Relaxed point defects in RaSnO3 (P63/mmc)

Each is one defect in a periodic cell, named by the atoms that it adds and removes. Nearby atoms may have rearranged, and its site needn't be the most stable one. Unless it was free, the lattice is the bulk crystal's, which may come from another functional.

One O vacancy (O35Ra12Sn12, charge +2), loosely relaxed in r2SCAN+rVV10:
59
Lattice="0 0 10.0029 8.9632 5.1749 0 0 10.3498 0" pbc="T T T"
O 1.55 2.661 0.001
O 4.423 2.657 0.004
O 2.978 10.278 0.045
Sn 2.983 12.006 0.993
Sn 0.012 6.874 1.104
Sn 5.96 6.872 1.104
O 1.661 1.355 2.499
O 1.366 6.05 2.496
O 4.606 6.053 2.5
O 7.34 6.122 2.496
Ra 2.988 8.445 2.5
O 0.054 8.456 2.496
O 5.925 8.457 2.497
Ra 8.812 8.66 2.496
O 7.595 11.299 2.497
O 4.311 11.694 2.494
Ra 6.131 13.833 2.501
Sn 0.013 6.875 3.891
Sn 5.962 6.872 3.892
Sn 2.987 12.005 4
O 2.989 10.279 4.949
O 1.555 2.656 5
O 4.426 2.663 4.983
O 6.01 5.177 5.036
O 1.492 7.739 5.023
O 4.489 7.74 5.028
O 7.475 7.75 5.002
O 8.928 10.352 5.033
O 7.467 12.927 5.005
Ra 6.005 10.314 5.138
Ra 8.928 15.486 5.134
Ra 2.987 5.202 5.273
Sn 0 3.442 6.103
Sn 2.988 8.596 6.114
Sn 5.975 13.791 6.102
O 0.041 1.86 7.499
O 1.367 4.235 7.5
O 4.602 4.232 7.496
Ra 6.001 6.897 7.499
O 2.985 7.011 7.499
O 1.626 9.402 7.497
O 4.343 9.407 7.501
O 7.588 9.386 7.497
Ra 2.983 12.048 7.498
Ra 8.924 12.07 7.496
O 5.928 12.21 7.496
O 7.345 14.562 7.5
Sn 2.986 8.596 8.884
Sn 8.96 8.617 8.893
Sn 5.972 13.791 8.893
Ra 2.988 5.198 9.722
Ra 6.004 10.311 9.871
Ra 8.927 15.488 9.867
O 6.003 5.175 9.963
O 1.489 7.736 9.971
O 4.485 7.741 9.973
O 7.472 7.749 9.993
O 8.923 10.353 9.962
O 7.464 12.926 9.993

One O vacancy (O35Ra12Sn12), loosely relaxed in r2SCAN+rVV10:
59
Lattice="0 0 10.0029 8.9632 5.1749 0 0 10.3498 0" pbc="T T T"
O 0.035 5.169 0.004
Ra 8.892 5.179 0.006
O 1.482 7.792 0.03
O 4.509 7.821 0.033
Ra 6.055 10.347 0.014
O 7.471 12.938 -0.001
Sn 2.989 11.895 1
Sn 0.012 6.906 1.124
Sn 5.969 6.911 1.124
O 2.99 3.187 2.371
Ra 0.033 3.427 2.481
O 1.38 6.108 2.527
O 4.6 6.11 2.522
O 7.332 6.1 2.489
O 5.985 8.472 2.532
O 1.614 11.199 2.479
O 4.367 11.196 2.47
O 7.61 11.277 2.491
O 8.962 13.646 2.527
Ra 5.95 13.779 2.486
Ra 2.992 8.578 2.561
Sn 2.99 12.048 3.822
Sn 0 6.9 3.905
Sn 5.979 6.9 3.905
O 1.504 2.604 4.947
O 4.48 2.6 4.943
Ra 0.001 0.004 5.011
Ra 2.992 5.176 5.003
O 5.984 5.177 4.997
O 4.476 7.75 5.048
O 7.471 7.765 4.998
O 2.99 10.351 4.997
Ra 5.98 10.354 5.009
O 8.962 10.353 5.001
O 7.473 12.94 4.999
O 1.5 7.754 5.051
Sn 0.002 3.454 6.091
Sn 5.979 3.454 6.09
Sn 2.99 8.655 6.175
Ra 2.989 1.774 7.435
O 1.38 4.242 7.475
O 4.602 4.245 7.471
O 7.333 4.25 7.506
Ra 0.029 6.922 7.519
Ra 5.945 6.928 7.517
O 8.957 7.057 7.462
O 7.611 9.427 7.506
O 1.611 9.507 7.523
O 4.366 9.504 7.515
O 5.981 12.232 7.468
O 2.989 7.163 7.623
Sn 0.009 3.442 8.873
Sn 5.969 13.793 8.874
Sn 2.989 8.807 8.993
O 1.47 2.529 9.961
Ra 2.989 5.176 9.998
O 5.946 5.181 9.997
O 7.472 7.763 10.001
O 4.496 12.911 9.966

One O vacancy (O35Ra12Sn12, charge -2), relaxed in r2SCAN+rVV10:
59
Lattice="0 0 10.0029 8.9632 5.1749 0 0 10.3498 0" pbc="T T T"
O 1.413 2.755 0.028
O 4.585 2.771 0.046
Ra 0.016 10.344 0.021
O 8.778 10.33 0.013
Ra 5.966 10.356 0.014
Sn 3.003 11.943 0.999
Sn 6.014 6.871 1.114
Sn 8.928 12.036 1.114
O 2.991 3.217 2.444
Ra 0.048 3.41 2.475
O 1.351 6.064 2.516
O 4.629 6.067 2.52
O 7.359 6.109 2.52
O 0.01 8.455 2.503
O 5.971 8.456 2.506
Ra 2.993 8.594 2.522
O 7.581 11.287 2.521
Ra 5.938 13.765 2.478
O 1.551 11.223 2.639
O 4.446 11.227 2.658
Sn -0.001 6.895 3.898
Sn 5.98 6.894 3.9
Sn 2.991 12.052 3.856
O 1.524 2.628 5.014
O 4.45 2.635 5.019
Ra 2.989 5.178 5.008
O 5.993 5.18 5.002
O 1.527 7.723 4.975
O 4.454 7.729 4.979
O 7.47 7.767 4.997
Ra 0.038 10.354 5.008
O 2.989 10.353 4.999
Ra 5.94 10.352 5.004
O 8.948 10.353 4.998
O 7.471 12.941 4.997
Sn 0 3.462 6.096
Sn 5.978 3.46 6.098
Sn 2.987 8.651 6.14
O 1.535 9.475 7.339
O 4.428 9.478 7.355
Ra 2.987 1.756 7.476
O 0.008 1.897 7.484
O 1.352 4.285 7.477
O 4.629 4.289 7.483
Ra 0.04 6.94 7.521
Ra 5.934 6.943 7.524
O 2.988 7.135 7.548
O 7.585 9.42 7.477
O 5.969 12.248 7.488
O 7.362 14.59 7.473
Sn 6.018 3.489 8.882
Sn 8.928 8.653 8.882
Sn 2.979 8.76 8.996
Ra 2.991 5.174 9.998
O 6.169 5.191 9.988
O 1.398 7.579 9.95
O 4.567 7.591 9.965
O 7.472 7.762 10.001
O 7.472 12.936 10

One O vacancy (O35Ra12Sn12, charge -1, atomic moments summing to 0.9 μB), loosely relaxed in r2SCAN+rVV10:
59
Lattice="0 0 10.0029 8.9632 5.1749 0 0 10.3498 0" pbc="T T T"
O 1.425 2.662 0
O 4.564 2.686 0.015
O 7.465 7.764 0.005
O 8.902 10.334 0.004
O 7.487 12.935 0
Ra 8.937 5.172 0.238
Ra 6.013 10.351 0.249
Sn 2.997 11.995 1.006
Sn 0.014 6.87 1.111
Sn 5.973 6.875 1.111
O 2.993 3.222 2.453
Ra 0.043 3.434 2.478
Ra 5.945 3.438 2.481
O 1.359 6.094 2.543
O 4.625 6.096 2.541
O 7.349 6.111 2.49
O 0.002 8.466 2.492
O 5.984 8.467 2.492
Ra 2.993 8.58 2.536
O 1.595 11.224 2.526
O 4.398 11.222 2.535
O 7.597 11.288 2.49
Sn 2.993 12.028 3.845
Sn 6.004 6.919 3.899
Sn 8.941 12.094 3.899
Ra 2.992 5.174 4.779
O 1.516 2.614 4.972
O 4.466 2.618 4.972
O 5.99 5.194 4.994
O 1.508 7.739 5
O 4.473 7.741 4.998
O 7.484 7.785 4.995
O 2.989 10.346 4.992
O 8.957 10.368 4.994
O 7.462 12.958 4.996
Ra 0.019 0.014 5.171
Ra 5.963 10.364 5.176
Sn 0.03 3.48 6.089
Sn 5.953 3.48 6.09
Sn 2.99 8.619 6.136
O 1.587 9.48 7.397
O 4.391 9.479 7.397
Ra 2.99 1.776 7.458
O 0.004 1.9 7.45
O 7.347 4.249 7.463
O 1.365 4.269 7.5
O 4.62 4.272 7.503
Ra 0.031 6.939 7.529
Ra 5.948 6.941 7.527
O 7.602 9.429 7.464
O 5.975 12.251 7.452
O 2.99 7.149 7.597
Sn 8.921 8.629 8.875
Sn 6.027 13.808 8.877
Sn 2.99 8.819 8.976
Ra 2.991 5.206 9.762
O 6.055 5.179 9.992
O 1.449 7.685 9.987
O 4.536 7.696 9.989

One O vacancy (O35Ra12Sn12, charge +1, atomic moments summing to 0.6 μB), loosely relaxed in r2SCAN+rVV10:
59
Lattice="0 0 10.0029 8.9632 5.1749 0 0 10.3498 0" pbc="T T T"
O 1.502 2.647 0.03
O 4.465 2.641 0.017
O 7.468 12.936 0.001
Ra 8.941 15.507 0.013
Sn 0.007 6.875 1.105
Sn 5.957 6.884 1.105
Sn 2.989 12.042 1.071
O 1.614 1.032 2.493
O 1.365 6.062 2.496
O 4.607 6.069 2.501
O 7.336 6.104 2.488
O 0.029 8.457 2.49
Ra 2.986 8.539 2.498
O 5.947 8.459 2.5
Ra 8.86 8.627 2.497
O 7.598 11.283 2.504
O 4.36 11.382 2.496
Ra 6.075 13.798 2.497
Sn 0.015 6.885 3.889
Sn 5.968 6.878 3.889
Sn 2.983 12.041 3.92
O 1.508 2.647 4.973
O 4.471 2.646 4.961
O 6.001 5.187 5.031
O 1.501 7.76 5.001
O 4.486 7.761 5.006
O 7.468 7.763 4.993
O 2.993 10.348 5.003
Ra 5.992 10.333 5.009
O 8.942 10.365 5.031
O 7.477 12.942 4.996
Ra 8.949 15.509 5.083
Ra 2.988 5.204 5.243
Sn 2.993 8.618 6.106
Sn 8.957 8.627 6.103
Sn 5.979 13.795 6.102
O 0.03 1.87 7.495
O 1.371 4.238 7.5
O 4.601 4.237 7.497
Ra 6.005 6.911 7.499
O 2.988 7.03 7.497
O 1.625 9.405 7.491
O 4.345 9.407 7.505
O 7.594 9.397 7.498
Ra 2.984 12.046 7.498
Ra 8.931 12.086 7.501
O 5.945 12.219 7.498
O 7.341 14.572 7.496
Sn 2.979 8.618 8.89
Sn 8.955 8.619 8.892
Sn 5.982 13.8 8.893
Ra 2.984 5.202 9.747
Ra 5.987 10.332 9.934
O 5.99 5.187 9.969
O 1.491 7.756 9.992
O 4.473 7.761 9.994
O 7.459 7.762 9.999
O 2.976 10.346 9.995
O 8.933 10.359 9.966

One O vacancy (O35Ra12Sn12, charge +2), loosely relaxed in HSE06:
59
Lattice="0 0 10.0029 8.9632 5.1749 0 0 10.3498 0" pbc="T T T"
O 1.553 2.661 0.007
O 4.421 2.658 0.007
O 2.979 10.278 0.055
Sn 2.985 12.005 0.984
Sn 0.013 6.868 1.1
Sn 5.959 6.867 1.1
O 1.675 1.394 2.499
O 1.351 6.046 2.497
O 4.62 6.051 2.499
O 7.329 6.127 2.496
O 0.055 8.438 2.496
Ra 2.987 8.4 2.498
O 5.92 8.438 2.497
Ra 8.785 8.67 2.496
O 7.605 11.307 2.497
O 4.297 11.733 2.496
Ra 6.148 13.838 2.498
Sn 0.013 6.869 3.894
Sn 5.96 6.868 3.894
Sn 2.988 12.005 4.01
O 2.987 10.278 4.94
O 1.556 2.657 4.994
O 4.424 2.662 4.981
O 6.005 5.172 5.033
O 1.491 7.735 5.021
O 4.488 7.738 5.026
O 7.475 7.748 5
O 8.932 10.347 5.031
O 7.466 12.927 5.003
Ra 8.92 15.486 5.149
Ra 6.017 10.314 5.15
Ra 2.988 5.206 5.306
Sn 0.002 3.44 6.098
Sn 2.987 8.596 6.106
Sn 5.972 13.789 6.098
O 0.041 1.876 7.499
O 1.352 4.231 7.499
O 4.618 4.23 7.497
Ra 6.006 6.9 7.5
O 2.988 7.028 7.499
O 1.644 9.398 7.497
O 4.326 9.4 7.499
O 7.603 9.379 7.497
Ra 2.987 12.066 7.499
Ra 8.927 12.076 7.497
O 5.933 12.226 7.497
O 7.331 14.555 7.5
Sn 0 3.439 8.899
Sn 2.986 8.597 8.891
Sn 5.971 13.789 8.898
Ra 2.986 5.205 9.689
Ra 6.014 10.313 9.859
Ra 8.917 15.488 9.852
O 5.999 5.171 9.965
O 1.489 7.734 9.973
O 4.485 7.739 9.974
O 7.472 7.748 9.996
O 8.927 10.347 9.965
O 7.464 12.927 9.995

One O vacancy (O35Ra12Sn12), loosely relaxed in HSE06:
59
Lattice="0 0 10.0029 8.9632 5.1749 0 0 10.3498 0" pbc="T T T"
O 1.47 2.642 0.044
O 4.492 2.634 0.028
O 7.45 7.774 0.016
O 7.473 12.947 0.024
Ra 0.009 0.007 0.102
Ra 5.963 10.356 0.063
Sn 0.016 6.874 1.101
Sn 5.951 6.879 1.1
Sn 2.986 12.069 1.144
O 1.346 6.061 2.496
O 4.626 6.07 2.502
O 7.325 6.097 2.494
O 5.969 8.436 2.499
Ra 2.979 8.576 2.493
Ra 8.903 8.624 2.496
O 1.582 11.18 2.49
O 4.397 11.185 2.484
O 7.611 11.274 2.504
O 8.961 13.605 2.495
Ra 6.024 13.792 2.5
Sn 2.986 1.738 3.842
Sn 0.022 6.877 3.895
Sn 5.958 6.877 3.895
Ra 0.013 0.01 4.927
Ra 5.964 10.36 4.903
O 1.47 2.633 4.972
O 4.511 2.634 4.962
O 5.994 5.194 5.032
O 1.508 7.771 4.99
O 4.475 7.771 4.997
O 7.456 7.777 4.976
O 2.995 10.397 5.011
O 8.953 10.368 5.033
O 7.488 12.952 4.981
Ra 2.987 5.186 5.272
Sn 2.989 8.648 6.097
Sn 8.949 8.623 6.106
Sn 5.988 13.797 6.106
O 0.016 1.892 7.502
O 1.362 4.244 7.503
O 4.611 4.248 7.499
Ra 6.035 6.931 7.5
O 2.99 7.056 7.495
O 1.636 9.402 7.489
O 4.336 9.4 7.5
O 7.613 9.4 7.5
Ra 2.987 12.045 7.496
Ra 8.911 12.104 7.5
O 5.963 12.241 7.503
O 7.323 14.571 7.503
Sn 2.98 8.643 8.892
Sn 8.949 8.62 8.897
Sn 5.982 13.797 8.897
Ra 2.981 5.186 9.721
O 5.982 5.19 9.973
O 1.496 7.768 9.996
O 4.464 7.768 10.001
O 2.98 10.391 9.972
O 8.94 10.366 9.969

One O vacancy (O35Ra12Sn12, charge +1, atomic moments summing to 0.6 μB), relaxed in HSE06:
59
Lattice="0 0 10.0029 8.9632 5.1749 0 0 10.3498 0" pbc="T T T"
O 1.505 2.645 0.032
O 4.465 2.64 0.02
Ra 8.937 5.159 0.012
O 7.47 12.938 0.002
Sn 0.011 6.873 1.103
Sn 5.953 6.881 1.103
Sn 2.99 12.034 1.064
O 1.625 1.058 2.493
O 1.351 6.063 2.496
O 4.62 6.069 2.501
O 7.325 6.112 2.489
O 0.029 8.444 2.49
O 5.949 8.447 2.5
Ra 2.988 8.514 2.499
Ra 8.853 8.636 2.498
O 7.609 11.289 2.503
O 4.349 11.409 2.498
Ra 6.085 13.805 2.497
Sn 0.017 6.883 3.89
Sn 5.963 6.876 3.89
Sn 2.982 12.034 3.928
O 1.509 2.645 4.971
O 4.469 2.645 4.96
O 5.997 5.186 5.029
O 1.502 7.757 5.004
O 4.483 7.758 5.009
O 7.466 7.763 4.992
O 2.99 10.346 5.002
Ra 5.995 10.335 5.011
O 8.943 10.363 5.029
O 7.477 12.942 4.994
Ra 8.944 15.51 5.098
Ra 2.988 5.2 5.269
Sn 2.993 8.619 6.104
Sn 8.958 8.627 6.101
Sn 5.976 13.796 6.1
O 0.027 1.885 7.494
O 1.36 4.237 7.5
O 4.611 4.235 7.497
Ra 6.009 6.915 7.5
O 2.987 7.04 7.497
O 1.636 9.397 7.492
O 4.334 9.4 7.504
O 7.606 9.392 7.499
Ra 2.985 12.051 7.498
Ra 8.923 12.089 7.499
O 5.947 12.235 7.499
O 7.328 14.567 7.495
Sn 2.98 8.62 8.891
Sn 8.958 8.619 8.895
Sn 5.979 13.801 8.895
Ra 2.985 5.199 9.719
Ra 5.992 10.335 9.921
O 5.988 5.185 9.97
O 1.493 7.753 9.988
O 4.473 7.758 9.99
O 7.46 7.763 10.002
O 2.979 10.343 9.996
O 8.937 10.358 9.968
